Relaxed crystal structures

PdNb9S16 (P-3m1), relaxed in r2SCAN:
{"group": "P-3m1", "cell": {"a": 6.702, "c": 12.483}, "sites": [["Pd", "1a", 0, 0, 0], ["Nb", "1b", 0, 0, 0.5], ["Nb", "2c", 0, 0, 0.2467], ["Nb", "6i", 0.5068, 0.4932, 0.2465], ["S", "6i", 0.1692, 0.8308, 0.1239], ["S", "2d", "2/3", "1/3", 0.1188], ["S", "6i", 0.1662, 0.8338, 0.3718], ["S", "2d", "2/3", "1/3", 0.3759]]}

Ag2Nb13S24 (P3m1), relaxed in r2SCAN:
{"group": "P3m1", "cell": {"a": 6.728, "c": 20.364}, "sites": [["Nb", "1a", 0, 0, 0], ["S", "3d", 0.8347, 0.1653, 0.0782], ["S", "1b", "1/3", "2/3", 0.0753], ["Nb", "1a", 0, 0, 0.1561], ["Nb", "3d", 0.493, 0.507, 0.1537], ["S", "3d", 0.8284, 0.1716, 0.2297], ["S", "1b", "1/3", "2/3", 0.2319], ["Ag", "1a", 0, 0, 0.3107], ["S", "1a", 0, 0, 0.4277], ["S", "3d", 0.4992, 0.5008, 0.4228], ["Nb", "3d", 0.8253, 0.1747, 0.5], ["Nb", "1b", "1/3", "2/3", 0.5], ["S", "1a", 0, 0, 0.5723], ["S", "3d", 0.4991, 0.5009, 0.5772], ["Ag", "1a", 0, 0, 0.6893], ["S", "3d", 0.1716, 0.8284, 0.7703], ["S", "1c", "2/3", "1/3", 0.7681], ["Nb", "1a", 0, 0, 0.8439], ["Nb", "3d", 0.5069, 0.4931, 0.8464], ["S", "3d", 0.1653, 0.8347, 0.9218], ["S", "1c", "2/3", "1/3", 0.9247]]}
